Relaxed surfaces of Ag3Au8 (C2/m)

Miller indices refer to the conventional cell with roughly a = 9.3 Å, b = 4.2 Å, c = 10.6 Å, beta = 105.4°. A slab's termination, or an adsorbate's site, needn't be the most stable one. Unless it was free, the lattice is the bulk crystal's, which may come from another functional.

A (113) slab (12 Ag and 32 Au atoms), relaxed in RPBE:
44
Lattice="5.1349 0 0 2.5951 16.3508 0 0 0 21.6849" pbc="T T F"
Ag 5.115 2.951 7.147
Au 2.542 1.478 7.202
Au 2.551 4.467 7.214
Au 5.115 5.927 7.217
Au 2.556 7.4 7.223
Ag 5.116 8.893 7.176
Au 2.557 10.384 7.229
Au 5.123 11.866 7.205
Au 2.567 13.315 7.214
Ag 5.129 14.841 7.156
Au 7.706 16.315 7.218
Ag 0.813 1.471 9.615
Au 3.403 2.943 9.623
Au 0.826 4.433 9.643
Au 3.405 8.891 9.649
Au 5.974 13.356 9.639
Au 3.42 14.831 9.631
Au 5.977 16.311 9.628
Ag 3.403 5.921 9.651
Au 5.961 7.423 9.658
Au 5.966 10.374 9.657
Ag 3.407 11.861 9.652
Au 4.232 1.458 12.036
Au 1.676 2.927 12.027
Ag 4.234 4.429 12.034
Au 1.676 5.917 12.042
Au 4.258 13.344 12.046
Ag 6.825 14.839 12.033
Au 4.266 16.327 12.028
Au 4.233 7.407 12.062
Ag 1.689 8.879 12.07
Au 4.254 10.389 12.057
Au 6.812 11.87 12.054
Ag 2.521 1.456 14.509
Au 5.08 2.95 14.462
Au 2.521 4.422 14.467
Au 5.085 5.882 14.47
Ag 2.522 7.399 14.538
Au 5.095 8.872 14.483
Au 2.525 10.385 14.467
Ag 5.103 11.86 14.528
Au 2.529 13.385 14.47
Au 5.109 14.834 14.48
Au 7.674 16.316 14.456

A (113) slab with O added as an adsorbate (24 Ag, 64 Au and 1 O atoms), relaxed in RPBE with the first 44 atoms held:
89
Lattice="10.2699 0 0 2.5951 16.3508 0 0 0 21.6849" pbc="T T F"
Ag 5.115 2.951 5.897
Ag 10.25 2.951 5.897
Ag 5.116 8.893 5.926
Ag 10.251 8.893 5.926
Ag 5.129 14.841 5.906
Ag 10.264 14.841 5.906
Au 2.542 1.478 5.952
Au 7.677 1.478 5.952
Au 2.551 4.467 5.964
Au 7.686 4.467 5.964
Au 5.115 5.927 5.967
Au 10.25 5.927 5.967
Au 2.556 7.4 5.973
Au 7.691 7.4 5.973
Au 2.557 10.384 5.979
Au 7.692 10.384 5.979
Au 5.123 11.866 5.955
Au 10.257 11.866 5.955
Au 2.567 13.315 5.964
Au 7.702 13.315 5.964
Au 7.706 16.315 5.968
Au 12.841 16.315 5.968
Ag 0.813 1.471 8.365
Ag 5.948 1.471 8.365
Au 3.403 2.943 8.373
Au 8.538 2.943 8.373
Au 0.826 4.433 8.393
Au 5.961 4.433 8.393
Ag 3.403 5.921 8.401
Ag 8.538 5.921 8.401
Au 5.961 7.423 8.408
Au 11.096 7.423 8.408
Au 3.405 8.891 8.399
Au 8.54 8.891 8.399
Au 5.966 10.374 8.407
Au 11.101 10.374 8.407
Ag 3.407 11.861 8.402
Ag 8.541 11.861 8.402
Au 5.974 13.356 8.389
Au 11.109 13.356 8.389
Au 3.42 14.831 8.381
Au 8.555 14.831 8.381
Au 5.977 16.311 8.378
Au 11.112 16.311 8.378
Au 4.232 1.46 10.782
Au 9.363 1.463 10.787
Au 1.668 2.927 10.773
Au 6.809 2.925 10.771
Ag 4.231 4.415 10.774
Ag 9.366 4.421 10.788
Au 1.678 5.904 10.777
Au 6.813 5.917 10.785
Au 9.381 7.409 10.798
Ag 1.715 8.874 10.799
Ag 6.831 8.89 10.842
Au 4.276 10.405 10.834
Au 9.394 10.4 10.843
Au 6.824 11.876 10.838
Au 11.98 11.89 10.779
Au 4.286 13.348 10.814
Au 9.413 13.349 10.782
Ag 6.825 14.862 10.769
Ag 11.967 14.858 10.779
Au 4.259 16.347 10.772
Au 9.402 16.337 10.779
Au 4.256 7.429 10.852
Au 5.093 0.024 13.229
Au 10.227 0.005 13.222
Au 5.091 2.939 13.236
Au 10.223 2.944 13.235
Au 2.524 4.396 13.226
Au 7.672 4.398 13.22
Au 5.08 5.81 13.206
Au 10.247 5.852 13.218
Ag 7.721 7.317 13.245
Au 10.302 8.833 13.211
Au 2.494 10.398 13.162
Au 7.862 10.377 13.228
Au 2.533 13.447 13.219
Au 7.716 13.493 13.158
Au 5.124 14.897 13.225
Au 10.277 14.879 13.242
Ag 2.528 1.468 13.28
Ag 7.667 1.464 13.276
Ag 2.511 7.345 13.276
Au 5.065 8.687 13.289
Ag 10.299 11.916 13.266
Ag 5.058 11.985 13.328
O 6.055 10.243 14.347

A (113) slab with O added as an adsorbate (24 Ag, 64 Au and 1 O atoms), relaxed in RPBE with the first 44 atoms held:
89
Lattice="10.2699 0 0 2.5951 16.3508 0 0 0 21.6849" pbc="T T F"
Ag 5.115 2.951 5.897
Ag 10.25 2.951 5.897
Ag 5.116 8.893 5.926
Ag 10.251 8.893 5.926
Ag 5.129 14.841 5.906
Ag 10.264 14.841 5.906
Au 2.542 1.478 5.952
Au 7.677 1.478 5.952
Au 2.551 4.467 5.964
Au 7.686 4.467 5.964
Au 5.115 5.927 5.967
Au 10.25 5.927 5.967
Au 2.556 7.4 5.973
Au 7.691 7.4 5.973
Au 2.557 10.384 5.979
Au 7.692 10.384 5.979
Au 5.123 11.866 5.955
Au 10.257 11.866 5.955
Au 2.567 13.315 5.964
Au 7.702 13.315 5.964
Au 7.706 16.315 5.968
Au 12.841 16.315 5.968
Ag 0.813 1.471 8.365
Ag 5.948 1.471 8.365
Au 3.403 2.943 8.373
Au 8.538 2.943 8.373
Au 0.826 4.433 8.393
Au 5.961 4.433 8.393
Ag 3.403 5.921 8.401
Ag 8.538 5.921 8.401
Au 5.961 7.423 8.408
Au 11.096 7.423 8.408
Au 3.405 8.891 8.399
Au 8.54 8.891 8.399
Au 5.966 10.374 8.407
Au 11.101 10.374 8.407
Ag 3.407 11.861 8.402
Ag 8.541 11.861 8.402
Au 5.974 13.356 8.389
Au 11.109 13.356 8.389
Au 3.42 14.831 8.381
Au 8.555 14.831 8.381
Au 5.977 16.311 8.378
Au 11.112 16.311 8.378
Au 4.232 1.46 10.775
Au 9.372 1.463 10.809
Au 1.668 2.929 10.767
Au 6.796 2.951 10.763
Ag 4.221 4.432 10.791
Ag 9.353 4.444 10.775
Au 1.665 5.914 10.789
Au 6.796 5.931 10.793
Au 4.221 7.399 10.811
Au 9.352 7.403 10.811
Ag 1.671 8.859 10.808
Ag 6.805 8.874 10.82
Au 4.237 10.389 10.802
Au 9.366 10.372 10.795
Au 6.807 11.866 10.794
Au 11.942 11.864 10.825
Au 9.409 13.334 10.773
Au 4.267 13.358 10.823
Ag 6.813 14.839 10.812
Ag 11.983 14.844 10.82
Au 4.272 16.315 10.804
Au 9.413 16.342 10.75
Au 5.117 0.006 13.188
Au 10.144 0.165 13.236
Ag 2.549 1.508 13.214
Ag 7.609 1.525 13.248
Au 5.082 2.982 13.227
Au 10.198 3.027 13.207
Au 2.521 4.452 13.231
Au 7.639 4.473 13.226
Au 5.072 5.896 13.234
Au 10.213 5.898 13.229
Au 10.22 8.841 13.25
Au 5.094 8.851 13.235
Au 2.504 10.305 13.208
Au 7.654 10.355 13.222
Ag 5.127 11.808 13.238
Au 2.444 13.191 13.221
Au 7.701 13.347 13.199
Au 10.187 14.847 13.162
Ag 2.517 7.386 13.309
Ag 7.648 7.404 13.311
Ag 10.189 11.799 13.267
Au 5.319 14.844 13.389
O 3.347 14.843 14.283

A (113) slab with OH added as an adsorbate (24 Ag, 64 Au, 1 H and 1 O atoms), relaxed in RPBE with the first 44 atoms held:
90
Lattice="10.2699 0 0 2.5951 16.3508 0 0 0 21.6849" pbc="T T F"
Ag 5.115 2.951 5.897
Ag 10.25 2.951 5.897
Ag 5.116 8.893 5.926
Ag 10.251 8.893 5.926
Ag 5.129 14.841 5.906
Ag 10.264 14.841 5.906
Au 2.542 1.478 5.952
Au 7.677 1.478 5.952
Au 2.551 4.467 5.964
Au 7.686 4.467 5.964
Au 5.115 5.927 5.967
Au 10.25 5.927 5.967
Au 2.556 7.4 5.973
Au 7.691 7.4 5.973
Au 2.557 10.384 5.979
Au 7.692 10.384 5.979
Au 5.123 11.866 5.955
Au 10.257 11.866 5.955
Au 2.567 13.315 5.964
Au 7.702 13.315 5.964
Au 7.706 16.315 5.968
Au 12.841 16.315 5.968
Ag 0.813 1.471 8.365
Ag 5.948 1.471 8.365
Au 3.403 2.943 8.373
Au 8.538 2.943 8.373
Au 0.826 4.433 8.393
Au 5.961 4.433 8.393
Ag 3.403 5.921 8.401
Ag 8.538 5.921 8.401
Au 5.961 7.423 8.408
Au 11.096 7.423 8.408
Au 3.405 8.891 8.399
Au 8.54 8.891 8.399
Au 5.966 10.374 8.407
Au 11.101 10.374 8.407
Ag 3.407 11.861 8.402
Ag 8.541 11.861 8.402
Au 5.974 13.356 8.389
Au 11.109 13.356 8.389
Au 3.42 14.831 8.381
Au 8.555 14.831 8.381
Au 5.977 16.311 8.378
Au 11.112 16.311 8.378
Au 9.394 1.446 10.771
Au 4.232 1.465 10.84
Au 1.712 2.921 10.815
Au 6.833 2.931 10.783
Ag 4.239 4.419 10.829
Ag 9.398 4.441 10.771
Au 1.686 5.931 10.798
Au 6.83 5.927 10.777
Au 4.225 7.428 10.799
Au 9.356 7.438 10.797
Ag 1.674 8.902 10.815
Ag 6.814 8.896 10.822
Au 4.244 10.397 10.807
Au 9.375 10.408 10.809
Au 6.807 11.867 10.804
Au 11.938 11.871 10.8
Au 4.256 13.327 10.786
Au 9.391 13.34 10.795
Ag 6.823 14.832 10.772
Ag 11.958 14.825 10.777
Au 4.274 16.316 10.785
Au 9.41 16.326 10.763
Au 5.137 5.987 13.148
Au 5.373 2.958 13.189
Au 10.183 2.955 13.162
Au 7.734 4.513 13.224
Au 2.392 4.663 13.201
Au 10.163 6 13.214
Au 10.235 8.931 13.246
Au 2.526 10.423 13.232
Au 7.666 10.407 13.239
Au 7.677 13.348 13.234
Au 2.54 13.351 13.237
Au 5.126 14.749 13.23
Au 10.259 14.794 13.248
Au 7.725 16.243 13.155
Au 12.788 16.237 13.208
Ag 2.429 1.263 13.274
Ag 7.739 1.388 13.259
Ag 2.539 7.515 13.293
Ag 7.666 7.471 13.315
Au 5.112 8.925 13.253
Ag 5.11 11.843 13.304
Ag 10.241 11.865 13.298
O 3.425 3.007 14.474
H 3.492 3.128 15.438

A (31-2) slab (12 Ag and 32 Au atoms), relaxed in RPBE:
44
Lattice="7.8493 0 0 0.5919 10.6974 0 0 0 21.6845" pbc="T T F"
Au 3.356 0.69 7.209
Au 0.563 1.652 7.206
Ag 5.619 2.605 7.191
Au 2.787 3.577 7.193
Au 7.874 4.579 7.207
Ag 5.042 5.548 7.175
Au 2.261 6.511 7.22
Au 7.306 7.475 7.195
Au 4.518 8.479 7.217
Ag 1.701 9.429 7.167
Au 6.744 10.378 7.216
Au 7.845 0.041 9.634
Ag 2.249 1.977 9.644
Au 7.282 2.951 9.644
Au 4.496 3.924 9.618
Au 6.74 5.864 9.635
Au 3.942 6.833 9.637
Au 1.141 7.826 9.648
Ag 6.188 8.783 9.641
Au 5.038 1.011 9.657
Ag 1.69 4.893 9.65
Au 3.376 9.753 9.65
Au 1.676 0.372 12.05
Ag 6.726 1.343 12.034
Au 1.134 3.285 12.04
Ag 6.168 4.259 12.041
Au 3.379 5.225 12.027
Au 5.632 7.181 12.034
Ag 2.82 8.151 12.043
Au 7.867 9.108 12.037
Au 5.066 10.1 12.048
Au 3.92 2.312 12.067
Au 0.571 6.195 12.051
Ag 3.375 0.688 14.51
Au 0.542 1.657 14.478
Au 5.629 2.659 14.491
Ag 2.797 3.631 14.494
Au 7.853 4.584 14.479
Au 5.06 5.546 14.475
Au 2.264 6.555 14.469
Ag 7.307 7.505 14.517
Au 4.49 8.455 14.467
Au 1.702 9.459 14.489
Au 6.747 10.423 14.465

A (31-2) slab with O added as an adsorbate (12 Ag, 32 Au and 1 O atoms), relaxed in RPBE with the first 22 atoms held:
45
Lattice="7.8493 0 0 0.5919 10.6974 0 0 0 21.6845" pbc="T T F"
Ag 5.619 2.605 5.941
Au 2.787 3.577 5.943
Ag 5.042 5.548 5.925
Au 7.306 7.475 5.945
Ag 1.701 9.429 5.917
Au 3.356 0.69 5.959
Au 0.563 1.652 5.956
Au 7.874 4.579 5.957
Au 2.261 6.511 5.97
Au 4.518 8.479 5.967
Au 6.744 10.378 5.966
Au 7.845 0.041 8.384
Au 5.038 1.011 8.407
Ag 2.249 1.977 8.394
Au 7.282 2.951 8.394
Au 4.496 3.924 8.368
Ag 1.69 4.893 8.4
Au 6.74 5.864 8.385
Au 3.942 6.833 8.387
Au 1.141 7.826 8.398
Ag 6.188 8.783 8.391
Au 3.376 9.753 8.4
Au 1.656 0.395 10.836
Ag 6.747 1.352 10.826
Au 3.889 2.311 10.831
Au 1.125 3.289 10.815
Ag 6.152 4.265 10.775
Au 3.373 5.211 10.8
Au 0.573 6.211 10.783
Au 5.626 7.203 10.763
Ag 2.827 8.165 10.779
Au 7.865 9.121 10.769
Au 5.025 10.13 10.814
Au 5.628 2.7 13.177
Au 7.812 4.674 13.167
Au 5.067 5.59 13.226
Au 2.267 6.606 13.204
Au 4.506 8.446 13.212
Au 1.676 9.405 13.202
Au 6.721 10.391 13.179
Ag 2.814 3.778 13.296
Ag 7.3 7.523 13.274
Ag 3.426 0.605 13.351
Au 0.356 1.59 13.434
O 2.142 2.03 14.425

A (31-2) slab with O added as an adsorbate (12 Ag, 32 Au and 1 O atoms), relaxed in RPBE with the first 22 atoms held:
45
Lattice="7.8493 0 0 0.5919 10.6974 0 0 0 21.6845" pbc="T T F"
Ag 5.619 2.605 5.941
Au 2.787 3.577 5.943
Ag 5.042 5.548 5.925
Au 7.306 7.475 5.945
Ag 1.701 9.429 5.917
Au 3.356 0.69 5.959
Au 0.563 1.652 5.956
Au 7.874 4.579 5.957
Au 2.261 6.511 5.97
Au 4.518 8.479 5.967
Au 6.744 10.378 5.966
Au 7.845 0.041 8.384
Au 5.038 1.011 8.407
Ag 2.249 1.977 8.394
Au 7.282 2.951 8.394
Au 4.496 3.924 8.368
Ag 1.69 4.893 8.4
Au 6.74 5.864 8.385
Au 3.942 6.833 8.387
Au 1.141 7.826 8.398
Ag 6.188 8.783 8.391
Au 3.376 9.753 8.4
Au 1.661 0.355 10.813
Ag 6.69 1.335 10.817
Au 3.91 2.295 10.829
Au 1.109 3.281 10.772
Ag 6.143 4.222 10.831
Au 3.384 5.209 10.772
Au 0.567 6.186 10.769
Au 5.63 7.184 10.764
Ag 2.812 8.128 10.768
Au 7.839 9.11 10.82
Au 5.047 10.103 10.822
Au 0.555 1.688 13.16
Ag 2.781 3.637 13.199
Au 7.866 4.626 13.221
Au 5.061 5.567 13.224
Au 2.236 6.504 13.231
Au 4.429 8.37 13.174
Au 1.694 9.358 13.222
Au 6.844 10.29 13.24
Ag 3.218 0.621 13.279
Ag 7.298 7.454 13.269
Au 5.688 2.837 13.436
O 5.115 1.013 14.363

A (31-2) slab with O added as an adsorbate (12 Ag, 32 Au and 1 O atoms), relaxed in RPBE with the first 22 atoms held:
45
Lattice="7.8493 0 0 0.5919 10.6974 0 0 0 21.6845" pbc="T T F"
Ag 5.619 2.605 5.941
Au 2.787 3.577 5.943
Ag 5.042 5.548 5.925
Au 7.306 7.475 5.945
Ag 1.701 9.429 5.917
Au 3.356 0.69 5.959
Au 0.563 1.652 5.956
Au 7.874 4.579 5.957
Au 2.261 6.511 5.97
Au 4.518 8.479 5.967
Au 6.744 10.378 5.966
Au 7.845 0.041 8.384
Au 5.038 1.011 8.407
Ag 2.249 1.977 8.394
Au 7.282 2.951 8.394
Au 4.496 3.924 8.368
Ag 1.69 4.893 8.4
Au 6.74 5.864 8.385
Au 3.942 6.833 8.387
Au 1.141 7.826 8.398
Ag 6.188 8.783 8.391
Au 3.376 9.753 8.4
Au 1.639 0.379 10.822
Ag 6.715 1.352 10.81
Au 1.101 3.282 10.792
Ag 6.163 4.264 10.827
Au 3.363 5.212 10.76
Au 0.551 6.189 10.826
Au 5.622 7.194 10.778
Ag 2.827 8.146 10.772
Au 7.871 9.116 10.764
Au 5.052 10.103 10.773
Au 3.921 2.309 10.856
Ag 2.77 3.641 13.204
Au 4.992 5.606 13.176
Au 2.26 6.615 13.226
Au 4.479 8.454 13.239
Au 1.712 9.417 13.23
Au 6.702 10.353 13.167
Ag 3.362 0.633 13.259
Au 0.598 1.493 13.255
Au 5.454 2.642 13.259
Au 7.928 4.767 13.266
Ag 7.288 7.546 13.264
O 7.321 2.992 14.327

A (31-2) slab with OH added as an adsorbate (12 Ag, 32 Au, 1 H and 1 O atoms), relaxed in RPBE with the first 22 atoms held:
46
Lattice="7.8493 0 0 0.5919 10.6974 0 0 0 21.6845" pbc="T T F"
Ag 5.619 2.605 5.941
Au 2.787 3.577 5.943
Ag 5.042 5.548 5.925
Au 7.306 7.475 5.945
Ag 1.701 9.429 5.917
Au 3.356 0.69 5.959
Au 0.563 1.652 5.956
Au 7.874 4.579 5.957
Au 2.261 6.511 5.97
Au 4.518 8.479 5.967
Au 6.744 10.378 5.966
Au 7.845 0.041 8.384
Au 5.038 1.011 8.407
Ag 2.249 1.977 8.394
Au 7.282 2.951 8.394
Au 4.496 3.924 8.368
Ag 1.69 4.893 8.4
Au 6.74 5.864 8.385
Au 3.942 6.833 8.387
Au 1.141 7.826 8.398
Ag 6.188 8.783 8.391
Au 3.376 9.753 8.4
Ag 6.713 1.346 10.812
Au 1.112 3.283 10.842
Ag 6.145 4.272 10.767
Au 3.369 5.22 10.793
Au 0.565 6.204 10.782
Au 5.619 7.203 10.77
Ag 2.818 8.161 10.78
Au 7.859 9.108 10.763
Au 5.021 10.126 10.804
Au 1.647 0.4 10.852
Au 3.871 2.312 10.853
Au 5.592 2.755 13.179
Au 7.811 4.664 13.182
Au 5.071 5.618 13.242
Au 2.234 6.625 13.223
Au 4.483 8.43 13.228
Au 1.669 9.425 13.21
Au 6.716 10.328 13.194
Ag 3.459 0.575 13.32
Au 0.296 1.586 13.294
Ag 2.829 3.835 13.279
Ag 7.295 7.507 13.293
O 2.195 2.045 14.585
H 2.104 2.032 15.552

A (31-2) slab with OH added as an adsorbate (12 Ag, 32 Au, 1 H and 1 O atoms), relaxed in RPBE with the first 22 atoms held:
46
Lattice="7.8493 0 0 0.5919 10.6974 0 0 0 21.6845" pbc="T T F"
Ag 5.619 2.605 5.941
Au 2.787 3.577 5.943
Ag 5.042 5.548 5.925
Au 7.306 7.475 5.945
Ag 1.701 9.429 5.917
Au 3.356 0.69 5.959
Au 0.563 1.652 5.956
Au 7.874 4.579 5.957
Au 2.261 6.511 5.97
Au 4.518 8.479 5.967
Au 6.744 10.378 5.966
Au 7.845 0.041 8.384
Au 5.038 1.011 8.407
Ag 2.249 1.977 8.394
Au 7.282 2.951 8.394
Au 4.496 3.924 8.368
Ag 1.69 4.893 8.4
Au 6.74 5.864 8.385
Au 3.942 6.833 8.387
Au 1.141 7.826 8.398
Ag 6.188 8.783 8.391
Au 3.376 9.753 8.4
Au 1.663 0.377 10.81
Ag 6.7 1.338 10.764
Au 1.123 3.288 10.813
Ag 6.148 4.278 10.77
Au 3.361 5.193 10.822
Au 0.562 6.207 10.786
Au 5.609 7.203 10.771
Ag 2.811 8.15 10.785
Au 7.85 9.105 10.77
Au 5.019 10.137 10.843
Au 3.894 2.31 10.874
Au 0.448 1.601 13.157
Au 5.694 2.729 13.164
Au 7.845 4.652 13.204
Au 5.07 5.596 13.223
Au 2.239 6.597 13.219
Au 4.475 8.447 13.216
Au 1.668 9.433 13.232
Au 6.728 10.393 13.2
Ag 2.795 3.728 13.331
Ag 7.289 7.521 13.281
Ag 3.372 0.621 13.379
O 2.974 2.186 14.982
H 2.141 2.047 15.464

A (31-2) slab with OH added as an adsorbate (12 Ag, 32 Au, 1 H and 1 O atoms), relaxed in RPBE with the first 22 atoms held:
46
Lattice="7.8493 0 0 0.5919 10.6974 0 0 0 21.6845" pbc="T T F"
Ag 5.619 2.605 5.941
Au 2.787 3.577 5.943
Ag 5.042 5.548 5.925
Au 7.306 7.475 5.945
Ag 1.701 9.429 5.917
Au 3.356 0.69 5.959
Au 0.563 1.652 5.956
Au 7.874 4.579 5.957
Au 2.261 6.511 5.97
Au 4.518 8.479 5.967
Au 6.744 10.378 5.966
Au 7.845 0.041 8.384
Au 5.038 1.011 8.407
Ag 2.249 1.977 8.394
Au 7.282 2.951 8.394
Au 4.496 3.924 8.368
Ag 1.69 4.893 8.4
Au 6.74 5.864 8.385
Au 3.942 6.833 8.387
Au 1.141 7.826 8.398
Ag 6.188 8.783 8.391
Au 3.376 9.753 8.4
Au 1.666 0.372 10.801
Ag 6.682 1.36 10.799
Au 1.126 3.287 10.801
Ag 6.137 4.238 10.806
Au 3.365 5.2 10.799
Au 0.553 6.207 10.774
Au 5.608 7.189 10.764
Ag 2.806 8.149 10.783
Au 7.851 9.11 10.763
Au 5.037 10.12 10.818
Au 3.892 2.303 10.906
Au 0.495 1.6 13.166
Au 7.822 4.67 13.203
Au 5.039 5.603 13.207
Au 2.202 6.595 13.217
Au 4.448 8.416 13.214
Au 6.724 10.367 13.182
Ag 3.28 0.523 13.33
Au 5.76 2.741 13.313
Ag 2.675 3.742 13.295
Ag 7.262 7.514 13.28
Au 1.633 9.419 13.25
O 3.88 2.315 14.681
H 3.978 2.357 15.646

A (31-2) slab (15 Ag and 40 Au atoms), relaxed in r2SCAN:
55
Lattice="7.7194 0 0 0.5577 10.4521 0 0 0 23.9282" pbc="T T F"
Au 1.64 0.286 7.213
Au 6.602 1.278 7.204
Au 3.854 2.218 7.194
Ag 1.105 3.149 7.201
Au 6.045 4.1 7.19
Au 3.314 5.076 7.211
Ag 0.534 6.026 7.185
Au 5.512 6.959 7.22
Au 2.755 7.907 7.195
Au 7.725 8.887 7.22
Ag 4.959 9.816 7.176
Au 3.29 0.632 9.583
Au 0.532 1.577 9.609
Ag 5.503 2.525 9.593
Au 2.734 3.474 9.601
Au 7.708 4.428 9.571
Ag 4.953 5.368 9.604
Au 2.194 6.319 9.597
Au 7.158 7.268 9.591
Au 4.4 8.243 9.606
Ag 1.646 9.169 9.6
Au 6.596 10.122 9.611
Au 4.93 0.934 11.965
Ag 2.19 1.889 11.964
Au 7.146 2.836 11.97
Au 4.391 3.779 11.958
Ag 1.628 4.726 11.964
Au 6.607 5.681 11.963
Au 3.84 6.624 11.96
Au 1.085 7.582 11.96
Ag 6.047 8.534 11.964
Au 3.291 9.485 11.968
Au 8.254 10.443 11.968
Au 1.623 0.296 14.331
Ag 6.584 1.247 14.324
Au 1.083 3.141 14.328
Ag 6.034 4.09 14.336
Au 3.286 5.038 14.319
Au 0.528 5.983 14.346
Au 5.499 6.945 14.317
Ag 2.73 7.898 14.328
Au 7.694 8.824 14.322
Au 4.937 9.799 14.338
Au 3.829 2.187 14.357
Ag 3.284 0.589 16.743
Au 0.503 1.539 16.717
Au 5.492 2.515 16.738
Ag 2.713 3.466 16.727
Au 7.683 4.397 16.734
Au 4.935 5.337 16.724
Au 2.177 6.329 16.715
Au 4.37 8.18 16.708
Au 1.62 9.16 16.734
Au 6.583 10.108 16.708
Ag 7.136 7.251 16.752

A (113) slab (15 Ag and 40 Au atoms), relaxed in r2SCAN:
55
Lattice="5.0453 0 0 2.487 16.0171 0 0 0 23.9162" pbc="T T F"
Au 5.036 0.042 7.217
Au 2.5 1.523 7.2
Ag 5.029 2.963 7.163
Au 2.509 4.446 7.207
Au 5.017 5.879 7.204
Au 2.497 7.326 7.204
Ag 5.013 8.788 7.185
Au 2.491 10.248 7.226
Au 4.997 11.7 7.199
Au 2.479 13.123 7.215
Ag 4.998 14.613 7.175
Au 3.344 0.046 9.589
Ag 0.818 1.527 9.57
Au 3.353 2.967 9.576
Au 0.81 4.427 9.587
Ag 3.343 5.887 9.593
Au 5.856 7.352 9.607
Au 3.332 8.793 9.594
Au 5.841 10.25 9.61
Ag 3.327 11.706 9.605
Au 5.837 13.163 9.605
Au 3.32 14.615 9.585
Au 1.664 0.071 11.946
Au 4.185 1.529 11.945
Au 1.664 2.979 11.943
Ag 4.176 4.444 11.946
Au 1.659 5.89 11.951
Au 4.167 7.358 11.965
Ag 1.65 8.805 11.97
Au 4.162 10.269 11.973
Au 6.686 11.719 11.972
Au 4.162 13.177 11.97
Ag 6.679 14.633 11.958
Au 5.034 0.085 14.311
Ag 2.499 1.542 14.312
Au 5.031 2.998 14.306
Au 2.493 4.456 14.322
Au 5.015 5.896 14.309
Ag 2.483 7.362 14.323
Au 5.016 8.821 14.329
Au 2.472 10.281 14.34
Ag 5.008 11.721 14.346
Au 2.482 13.202 14.328
Au 4.993 14.651 14.331
Au 3.346 0.125 16.701
Au 0.829 1.548 16.717
Au 3.335 3 16.69
Ag 0.813 4.46 16.731
Au 3.329 5.922 16.713
Au 5.854 7.37 16.712
Au 3.317 8.802 16.709
Au 3.326 11.725 16.716
Au 5.835 13.206 16.699
Ag 3.315 14.652 16.741
Ag 5.842 10.285 16.754

A (112) slab (12 Ag and 32 Au atoms), relaxed in r2SCAN with the first 16 atoms held:
44
Lattice="5.0453 0 0 -0.867 13.3043 0 0 0 25.5812" pbc="T T F"
Ag -0.015 1.631 10.848
Au 2.51 3.071 11.105
Au -0.02 4.495 11.37
Au 2.497 5.939 11.619
Ag -0.029 7.366 11.883
Au 2.491 8.794 12.148
Au -0.037 10.238 12.397
Au 2.477 11.661 12.662
Ag -0.043 13.101 12.919
Au 3.345 1.222 13.187
Au 0.818 2.662 13.44
Ag 3.339 4.087 13.707
Au 0.819 5.527 13.964
Au 3.333 6.95 14.23
Au 0.805 8.394 14.478
Ag 3.325 9.822 14.743
Ag 3.314 8.427 7.389
Au 0.784 9.779 7.592
Au 3.298 11.211 7.743
Ag 0.786 12.588 7.956
Au 4.18 0.686 8.239
Au 1.646 2.064 8.482
Au 4.169 3.46 8.738
Ag 1.622 4.866 8.961
Au 4.12 6.275 9.188
Au 1.575 7.659 9.439
Au 4.188 9.153 9.882
Ag 1.679 10.641 10.106
Au 4.188 12.08 10.342
Au 2.506 0.203 10.601
Au 0.798 11.254 14.978
Au 3.301 12.678 15.241
Au 1.631 0.818 15.47
Ag 4.144 2.264 15.681
Au 1.731 3.815 16.101
Au 4.221 5.211 16.43
Ag 1.679 6.612 16.635
Au 4.183 8.043 16.844
Au 1.654 9.423 17.117
Au 4.16 10.818 17.351
Ag 1.635 12.23 17.625
Au 5.02 0.288 17.843
Au 2.504 1.76 18.029
Au -0.029 3.054 18.122

A (010) slab (15 Ag and 40 Au atoms), relaxed in r2SCAN:
55
Lattice="9.2062 0 0 2.7575 10.0938 0 0 0 22.6625" pbc="T T F"
Ag 0 0 7.201
Au 5.513 1.868 7.228
Ag 1.846 3.628 7.208
Au 4.623 4.586 7.249
Au 7.341 5.508 7.249
Ag 10.117 6.466 7.208
Au 6.451 8.226 7.228
Au 2.821 0.86 7.279
Au 8.224 2.786 7.26
Au 3.74 7.308 7.26
Au 9.142 9.234 7.279
Au 0.911 1.84 9.226
Au 9.232 4.596 9.236
Au 2.732 5.498 9.236
Au 11.053 8.253 9.226
Ag 4.603 0 9.308
Au 7.384 0.915 9.275
Au 3.664 2.758 9.27
Ag 6.432 3.675 9.301
Ag 5.532 6.418 9.301
Au 8.299 7.335 9.27
Au 4.58 9.179 9.275
Ag 0 0 11.331
Au 2.741 0.924 11.331
Au 5.524 1.843 11.331
Au 8.302 2.759 11.331
Ag 1.824 3.67 11.331
Au 4.576 4.597 11.331
Au 7.388 5.497 11.331
Ag 10.14 6.424 11.331
Au 3.662 7.335 11.331
Au 6.44 8.25 11.331
Au 9.223 9.169 11.331
Ag 4.603 0 13.354
Au 7.384 0.915 13.388
Au 0.911 1.84 13.437
Au 3.664 2.758 13.392
Ag 6.432 3.675 13.361
Au 9.232 4.596 13.427
Au 2.732 5.498 13.427
Ag 5.532 6.418 13.361
Au 8.299 7.335 13.392
Au 11.053 8.253 13.437
Au 4.58 9.179 13.388
Au 2.821 0.86 15.384
Au 5.513 1.868 15.434
Au 8.224 2.786 15.403
Au 4.623 4.586 15.413
Au 7.341 5.508 15.413
Au 3.74 7.308 15.403
Au 6.451 8.226 15.434
Au 9.142 9.234 15.384
Ag 0 0 15.461
Ag 1.846 3.628 15.455
Ag 10.117 6.466 15.455
